Relaxed surfaces of BaSc2Se4 (Pnma)

Miller indices refer to the conventional cell with roughly a = 12.5 Å, b = 4.0 Å, c = 14.5 Å. A slab's termination, or an adsorbate's site, needn't be the most stable one. Unless it was free, the lattice is the bulk crystal's, which may come from another functional.

A (112) slab (16 Ba, 32 Sc and 64 Se atoms), relaxed in r2SCAN:
112
Lattice="13.1043 0 0 2.453 16.4285 0 0 0 29.1953" pbc="T T F"
Se 1.725 9.782 7.895
Se 8.811 1.213 8.349
Ba 12.399 7.742 8.267
Se 8.005 10.763 8.309
Se 1.866 5.882 8.387
Se 5.238 8.06 8.458
Se 10.21 14.018 8.659
Se 11.189 4.672 8.836
Ba 4.956 4.909 8.819
Se 2.835 2.291 9.115
Sc 0.588 3.735 9.346
Sc 1.897 11.671 9.546
Sc 2.922 8.062 9.644
Sc 7.568 8.496 9.575
Sc 9.342 16.306 9.614
Sc 9.987 11.659 9.717
Se 12.61 1.288 9.831
Sc 8.99 3.324 9.802
Se 3.117 14.024 9.752
Ba 13.002 15.279 9.767
Sc 1.86 0.062 10.091
Ba 5.955 12.246 10.29
Se 7.798 5.851 10.37
Se 6.861 15.441 10.401
Se 10.13 8.995 10.508
Se 6.499 2.434 10.615
Se 12.717 11.852 10.695
Se 3.195 10.308 11.226
Se 13.672 7.835 11.266
Ba 10.922 6.108 11.734
Se 3.979 6.317 11.723
Se 0.62 4.139 11.913
Se 6.64 9.209 11.865
Se 8.895 12.268 11.986
Se 10.359 15.773 11.956
Se 9.924 2.832 12.198
Ba 3.776 3.037 12.252
Sc 12.499 1.813 12.441
Sc 13.887 10.067 12.636
Se 1.72 0.456 12.671
Sc 6.525 6.589 12.774
Sc 7.931 14.748 12.801
Sc 7.52 1.756 13.014
Sc 9.039 9.73 12.958
Se 13.878 15.803 13.085
Sc 1.698 6.315 13.198
Ba 11.779 13.322 13.456
Se 5.631 13.503 13.643
Sc 3.123 14.555 13.603
Se 6.524 4.159 13.919
Se 5.259 0.671 14.017
Se 8.863 7.241 13.996
Se 11.584 10.056 14.065
Ba 4.652 10.37 14.065
Se 1.849 12.294 14.051
Se 1.899 8.588 14.542
Se 12.432 6.067 14.654
Se 12.482 2.361 15.144
Ba 9.679 4.285 15.13
Se 2.747 4.599 15.13
Se 5.468 7.414 15.199
Se 9.072 13.984 15.179
Se 7.807 10.496 15.276
Sc 11.207 0.1 15.592
Se 8.699 1.152 15.552
Ba 2.552 1.333 15.739
Sc 12.633 8.34 15.997
Se 2.906 15.28 16.111
Sc 5.292 4.925 16.237
Sc 6.811 12.899 16.181
Sc 7.805 8.066 16.421
Sc 8.853 16.336 16.394
Se 12.611 14.199 16.525
Sc 13.548 4.588 16.559
Sc 14.936 12.842 16.754
Ba 10.555 11.619 16.943
Se 4.407 11.824 16.997
Se 5.435 2.387 17.21
Se 6.425 15.311 17.239
Se 7.691 5.446 17.33
Se 13.711 10.516 17.283
Se 10.351 8.338 17.472
Ba 3.409 8.548 17.461
Se 13.763 6.82 17.929
Se 11.136 4.347 17.969
Se 1.613 2.803 18.5
Se 7.832 12.221 18.581
Se 4.201 5.66 18.688
Se 6.533 8.804 18.826
Se 9.922 15.643 18.794
Ba 8.375 2.409 18.905
Sc 12.471 14.593 19.104
Se 11.214 0.631 19.444
Sc 5.341 11.331 19.393
Se 14.825 13.367 19.364
Ba 3.782 15.804 19.428
Sc 4.344 2.996 19.478
Sc 12.434 2.985 19.65
Sc 6.763 6.16 19.62
Sc 11.409 6.593 19.552
Sc 7.442 14.777 19.582
Sc 13.742 10.92 19.849
Se 11.496 12.364 20.08
Ba 9.375 9.746 20.377
Se 3.142 9.983 20.36
Se 4.12 0.637 20.536
Se 9.093 6.595 20.737
Se 12.464 8.773 20.808
Se 5.52 13.442 20.846
Se 6.326 3.892 20.886
Ba 1.931 6.913 20.929
Se 12.606 4.873 21.3

A (014) slab (16 Ba, 32 Sc and 64 Se atoms), relaxed in r2SCAN:
112
Lattice="12.476 0 0 0 21.6514 0 0 0 28.1796" pbc="T T F"
Se 12.103 16.948 7.796
Se 1.504 6.903 8.921
Se 0.613 1.921 9.026
Ba 2.726 10.112 9.031
Se 10.195 20.471 9.052
Se 7.11 4.183 9.229
Sc 0.617 15.165 9.258
Ba 9.822 2.009 9.399
Sc 0.77 4.414 9.453
Se 12.069 10.238 9.635
Se 2.424 13.206 9.707
Sc 11.506 18.46 9.825
Se 10.864 5.03 9.984
Sc 11.564 7.682 10.043
Se 4.701 16.24 10.231
Se 8.884 8.007 10.347
Se 5.656 11.056 10.275
Ba 3.327 19.249 10.36
Se 11.271 13.844 10.533
Ba 9.021 11.416 10.646
Sc 5.62 2.658 10.671
Sc 5.064 13.627 10.665
Se 3.785 0.815 11.103
Se 0.981 16.886 11.067
Se 6.459 19.515 11.062
Sc 7.415 5.925 11.193
Se 7.583 14.288 11.155
Sc 6.99 16.925 11.32
Sc 0.587 12.055 11.489
Sc 1.061 1.287 11.596
Se 9.771 17.368 11.618
Se 0.443 20.328 11.637
Se 1.584 4.032 11.842
Ba 3.039 6.927 11.804
Se 7.41 1.438 11.985
Ba 9.458 20.633 12.105
Se 5.3 4.536 12.321
Se 2.53 10.146 12.329
Se 11.056 1.99 12.51
Se 12.24 7.276 12.501
Sc 11.623 15.551 12.57
Sc 11.533 4.601 12.663
Se 5.976 7.963 12.868
Sc 5.275 10.623 12.922
Sc 5.518 21.206 12.897
Se 8.884 5.081 13.178
Se 4.671 13.262 13.179
Ba 3.191 16.195 13.23
Se 11.396 10.908 13.273
Ba 9.274 8.476 13.525
Se 0.998 13.787 13.493
Se 7.735 11.315 13.758
Se 6.445 16.576 13.816
Se 3.633 19.435 13.755
Sc 7.225 13.954 13.856
Sc 7.015 3.116 14.054
Sc 0.777 9.194 14.126
Sc 0.987 20.007 14.323
Se 1.497 0.995 14.422
Se 9.871 14.527 14.424
Se 0.207 17.386 14.363
Ba 3.036 3.834 14.655
Se 7.235 20.175 14.687
Se 5.158 1.402 14.907
Ba 9.429 17.766 14.949
Se 2.646 7.229 15.001
Se 10.909 20.699 15
Sc 11.513 1.688 15.257
Se 12.214 4.347 15.311
Sc 11.756 12.756 15.283
Sc 5.295 7.709 15.517
Sc 5.385 18.41 15.61
Se 6.002 5.034 15.679
Se 4.818 10.321 15.669
Se 8.768 2.164 15.85
Se 11.538 7.774 15.859
Ba 3.22 13.329 16.075
Se 1.172 10.872 16.194
Se 7.822 8.278 16.337
Ba 9.277 5.383 16.375
Se 6.681 13.634 16.543
Sc 7.299 11.023 16.584
Se 3.533 16.594 16.562
Sc 6.825 0.256 16.69
Sc 0.753 17.037 16.859
Sc 1.177 6.385 16.987
Se 1.345 19.674 17.024
Se 10.023 11.496 17.077
Se 0.221 14.447 17.117
Se 7.219 17.076 17.113
Ba 2.783 0.894 17.533
Sc 11.858 9.652 17.508
Sc 11.302 20.335 17.514
Se 5.033 20.117 17.647
Se 2.646 4.304 17.833
Ba 9.565 14.713 17.82
Se 11.894 1.255 17.905
Se 10.939 17.721 17.949
Sc 5.326 4.629 18.137
Se 4.626 7.281 18.195
Sc 5.268 15.501 18.354
Se 5.831 2.073 18.544
Se 8.662 20.755 18.472
Sc 7.008 7.896 18.727
Ba 3.585 10.301 18.781
Sc 6.855 18.797 18.921
Se 0.872 8.128 18.95
Ba 8.964 2.199 19.149
Se 3.957 13.491 19.128
Se 6.851 10.389 19.153
Se 7.742 5.408 19.258
Se 5.865 17.014 20.384

A (213) slab (16 Ba, 32 Sc and 64 Se atoms), relaxed in r2SCAN:
112
Lattice="14.8303 0 0 6.5025 17.7199 0 0 0 27.1348" pbc="T T F"
Se 12.22 11.656 8.136
Se 14.37 5.197 8.51
Ba 16.004 8.022 8.569
Se 9.632 3.408 8.67
Se 3.832 9.53 8.735
Se 18.647 13.929 8.807
Ba 19.294 17.281 8.773
Se 3.492 5.866 8.963
Sc 11.82 4.598 9.051
Se 15.177 1.616 9.325
Sc 11.611 9.494 9.317
Se 14.473 14.569 9.297
Sc 1.799 3.939 9.446
Se 3.911 2.301 9.465
Se 10.985 6.966 9.485
Ba 6.564 4.504 9.693
Se 6.868 11.614 9.672
Se 7.578 15.77 9.754
Ba 10.023 13.326 9.896
Se 16.339 17.718 9.877
Sc 5.994 13.863 9.998
Sc 2.553 0.23 10.089
Se 7.019 7.613 10.064
Sc 13.977 12.211 10.105
Sc 18.873 11.408 10.318
Sc 13.861 16.809 10.437
Se 11.195 16.347 10.613
Sc 4.49 7.733 10.683
Se 13.717 9.522 10.693
Sc 9.676 2.32 11.129
Se 9.965 10.145 11.093
Se 12.262 3.386 11.295
Ba 17.076 14.992 11.372
Se 7.113 1.61 11.499
Sc 9.146 7.457 11.549
Se 16.385 11.819 11.454
Ba 13.77 6.452 11.635
Se 16.689 7.703 11.778
Sc 14.512 1.949 11.908
Se 16.128 4.081 12.003
Se 19.562 17.357 11.965
Se 12.437 12.761 12.136
Se 8.79 4.869 12.235
Se 4.603 9.877 12.386
Se 5.275 13.693 12.494
Se 1.804 0.43 12.553
Se 4.866 5.806 12.728
Sc 6.933 15.863 12.677
Ba 4.257 2.659 12.761
Ba 7.609 11.296 12.821
Se 14.235 15.924 12.84
Sc 12.022 10.177 12.948
Sc 11.595 15.218 13.112
Se 11.319 7.621 13.332
Sc 16.838 9.82 13.318
Se 9.066 14.318 13.263
Sc 2.327 5.974 13.817
Se 7.846 8.173 13.803
Se 10.099 1.476 13.872
Sc 7.57 0.576 14.023
Sc 7.143 5.617 14.187
Ba 11.556 4.498 14.314
Se 11.433 17.59 14.295
Se 14.3 9.988 14.407
Ba 14.908 13.135 14.374
Sc 18.735 17.651 14.458
Se 13.891 2.101 14.641
Se 17.362 15.364 14.582
Se 14.563 5.918 14.749
Se 10.376 10.925 14.9
Se 6.728 3.033 14.999
Se 17.868 11.713 15.132
Sc 19.484 13.845 15.227
Se 6.106 16.157 15.17
Se 17.307 8.092 15.357
Ba 5.396 9.343 15.5
Sc 10.019 8.338 15.586
Se 12.052 14.184 15.635
Se 2.781 3.975 15.681
Ba 2.089 0.802 15.763
Se 6.904 12.408 15.84
Se 9.2 5.649 16.042
Sc 9.489 13.474 16.006
Se 5.448 6.272 16.441
Sc 14.675 8.061 16.452
Se 14.472 17.167 16.522
Sc 11.807 16.705 16.697
Sc 15.123 4.386 16.816
Sc 5.189 3.583 17.03
Sc 16.613 15.564 17.046
Sc 13.171 1.931 17.136
Se 12.146 8.181 17.07
Ba 9.142 2.468 17.239
Se 9.329 15.796 17.258
Se 11.587 0.024 17.381
Ba 12.601 11.29 17.442
Se 12.297 4.18 17.463
Se 8.18 8.829 17.65
Sc 17.367 11.855 17.689
Se 15.255 13.493 17.67
Se 4.692 1.225 17.838
Sc 7.554 6.3 17.818
Se 18.819 14.178 17.81
Sc 7.345 11.196 18.084
Se 15.673 9.928 18.172
Se 15.349 1.865 18.328
Se 15.333 6.264 18.4
Ba 6.373 16.233 18.362
Se 9.534 12.386 18.464
Ba 3.161 7.772 18.566
Se 4.795 10.597 18.624
Se 6.945 4.138 18.998

A (210) slab (16 Ba, 32 Sc and 64 Se atoms), relaxed in r2SCAN:
112
Lattice="14.5473 0 0 0 14.8303 0 0 0 29.2159" pbc="T T F"
Se 7.584 6.629 7.827
Se 14.237 14.044 7.827
Ba 12.933 2.029 8.438
Ba 8.888 9.444 8.438
Se 1.72 2.629 8.504
Se 5.554 10.044 8.504
Se 3.836 6.012 8.592
Se 3.438 13.428 8.592
Se 13.324 5.216 9.023
Se 8.497 12.631 9.023
Sc 1.459 5.184 9.308
Sc 5.814 12.599 9.308
Sc 1.587 0.126 9.62
Sc 8.692 5.186 9.563
Sc 5.687 7.541 9.62
Sc 13.129 12.602 9.563
Se 6.29 0.458 9.837
Se 0.984 7.873 9.837
Ba 4.579 3.179 9.947
Ba 2.694 10.595 9.947
Se 9.685 2.714 9.977
Se 12.136 10.129 9.977
Sc 8.834 0.147 10.176
Sc 12.987 7.562 10.176
Se 10.385 6.754 10.637
Se 11.436 14.169 10.637
Se 6.827 5.58 11.233
Se 0.447 12.995 11.233
Se 14.214 1.74 11.307
Se 7.607 9.156 11.307
Se 3.158 0.833 11.854
Se 2.09 4.763 11.858
Se 4.116 8.248 11.854
Se 5.183 12.178 11.858
Ba 12.104 4.107 11.976
Ba 9.717 11.522 11.976
Sc 1.564 7.404 12.398
Sc 5.71 14.82 12.398
Se 13.436 7.128 12.706
Sc 8.646 7.166 12.689
Se 8.385 14.543 12.706
Sc 13.175 14.582 12.689
Se 6.245 2.566 13.113
Se 1.029 9.981 13.113
Sc 1.419 2.409 13.203
Sc 5.855 9.825 13.203
Sc 8.861 2.241 13.615
Sc 12.96 9.656 13.615
Ba 4.752 5.486 13.657
Ba 2.522 12.901 13.657
Se 11.406 1.361 13.947
Se 10.415 8.776 13.947
Se 9.458 4.796 14.048
Se 12.363 12.211 14.048
Se 0.39 0.366 14.613
Se 14.157 3.969 14.602
Se 6.884 7.781 14.613
Se 7.664 11.384 14.602
Se 2.184 6.955 15.167
Se 5.09 14.37 15.167
Se 3.141 2.974 15.269
Se 4.132 10.39 15.269
Sc 5.686 2.094 15.601
Ba 12.025 6.264 15.559
Sc 1.587 9.509 15.601
Ba 9.796 13.68 15.559
Sc 13.129 1.925 16.013
Sc 8.692 9.341 16.013
Se 8.303 1.769 16.103
Se 13.518 9.184 16.103
Sc 1.372 4.584 16.526
Se 6.162 4.622 16.51
Se 1.111 12.037 16.51
Sc 5.902 11.999 16.526
Sc 8.838 4.346 16.818
Sc 12.983 11.761 16.818
Ba 2.443 0.228 17.24
Ba 4.83 7.644 17.24
Se 11.39 3.502 17.361
Se 9.364 6.987 17.357
Se 10.431 10.917 17.361
Se 12.457 14.403 17.357
Se 0.333 2.595 17.909
Se 6.94 10.01 17.909
Se 14.1 6.17 17.983
Se 7.721 13.585 17.983
Se 3.111 4.996 18.579
Se 4.162 12.411 18.579
Sc 5.714 4.188 19.04
Sc 1.56 11.603 19.04
Se 4.862 1.621 19.239
Se 2.412 9.036 19.239
Ba 9.968 1.156 19.269
Ba 11.853 8.571 19.269
Se 8.258 3.877 19.378
Se 13.563 11.292 19.378
Sc 12.96 4.209 19.595
Sc 8.86 11.624 19.595
Sc 1.419 6.564 19.653
Sc 5.855 13.979 19.653
Sc 8.733 6.566 19.908
Sc 13.088 13.981 19.908
Se 6.05 6.535 20.193
Se 1.223 13.95 20.193
Se 11.109 5.738 20.624
Se 10.712 13.153 20.624
Se 12.827 1.706 20.712
Se 8.994 9.122 20.712
Ba 1.614 2.306 20.777
Ba 5.66 9.721 20.777
Se 0.31 5.121 21.388
Se 6.964 12.536 21.388

A (311) slab (16 Ba, 32 Sc and 64 Se atoms), relaxed in r2SCAN:
112
Lattice="15.0896 0 0 -3.1954 17.032 0 0 0 27.7634" pbc="T T F"
Se 1.669 13.352 8.069
Sc 5.634 5.886 8.448
Se 4.075 10.388 8.951
Sc -0.383 14.482 9.041
Ba 5.432 1.132 9.142
Se 13.703 4.295 9.213
Se 6.972 7.795 9.218
Se -2.592 16.013 9.154
Ba 13.251 1.062 9.263
Sc 4.062 12.951 9.401
Se 6.779 4.015 9.549
Se 3.42 6.278 9.46
Se 4.137 15.695 9.51
Se 2.357 2.504 9.67
Se 11.71 9.285 9.672
Se 6.757 13.265 9.683
Se 10.27 5.6 9.776
Sc 12.563 6.836 9.837
Ba 0.979 10.539 9.798
Se 0.119 7.431 9.874
Sc 1.001 4.919 10.01
Ba 8.615 10.376 10.026
Se -1.599 12.616 10.156
Se 10.078 1.357 10.436
Sc 6.569 15.786 10.457
Sc 4.681 8.544 10.746
Se 0.667 15.937 10.902
Sc 11.559 14.198 11.001
Sc 8.173 6.069 11.14
Sc 1.696 0.483 11.324
Se 9.258 15.524 11.274
Ba 4.358 3.96 11.813
Se 3.063 12.864 11.826
Ba 11.848 3.707 11.91
Se 14.486 1.719 12.086
Sc 3.142 15.581 12.059
Se 6.017 10.36 12.194
Se 6.244 1.254 12.272
Sc 11.741 9.467 12.286
Se 10.544 11.974 12.328
Se 12.729 6.893 12.427
Se 2.607 8.916 12.37
Se 5.819 6.764 12.548
Se 9.187 8.202 12.479
Se 1.271 5.094 12.621
Sc 0.179 7.667 12.581
Se -0.788 10.138 12.704
Sc 8.843 1.467 12.898
Ba 0.07 13.268 12.933
Se -2.476 15.468 12.927
Se 5.648 15.754 12.858
Ba 7.482 13.035 12.995
Se 8.781 4.185 13.15
Sc 10.251 16.722 13.531
Se 2.753 1.507 13.574
Sc 3.799 10.982 13.766
Sc 7.03 8.681 13.998
Se 11.271 1.124 14.19
Sc 0.578 2.941 14.232
Se 2.048 15.478 14.613
Se 13.305 4.195 14.836
Ba 10.759 6.395 14.83
Ba 3.347 6.628 14.768
Sc 5.182 1.164 14.865
Se 5.182 3.909 14.905
Se 11.617 9.525 15.059
Se 9.558 14.569 15.142
Sc 10.65 11.997 15.182
Se 5.01 12.899 15.215
Se 1.643 11.461 15.285
Se -1.9 12.77 15.337
Se 0.285 7.689 15.435
Se 8.222 10.747 15.394
Se 7.781 1.377 15.491
Sc -0.912 10.196 15.478
Se 4.812 9.303 15.57
Se 14.629 0.912 15.678
Sc 7.687 4.083 15.704
Se 7.766 6.799 15.938
Ba -1.019 15.956 15.853
Ba 6.472 15.703 15.951
Sc 12.328 2.149 16.439
Se 1.571 4.139 16.49
Sc 2.656 13.594 16.624
Sc -0.73 5.466 16.762
Se 10.162 3.726 16.861
Sc 6.148 11.119 17.017
Se 3.946 1.274 17.327
Sc 4.26 3.877 17.306
Se 12.428 7.047 17.607
Ba 2.214 9.287 17.738
Sc 9.828 14.744 17.753
Se 10.71 12.232 17.889
Sc -1.734 12.827 17.926
Ba 9.85 9.125 17.965
Se 0.559 14.063 17.987
Se 11.667 0.127 18.094
Se 4.072 6.398 18.081
Se -0.88 10.378 18.091
Se 4.05 15.648 18.215
Se 6.692 3.968 18.254
Se 7.409 13.385 18.303
Sc 6.767 6.712 18.362
Ba 0.773 1.57 18.5
Se 3.858 11.868 18.545
Se -2.874 15.368 18.55
Ba 8.593 1.499 18.621
Se 13.421 3.65 18.609
Sc 11.212 5.181 18.723
Se 6.754 9.275 18.812
Sc 5.195 13.777 19.316
Se 9.16 6.312 19.694
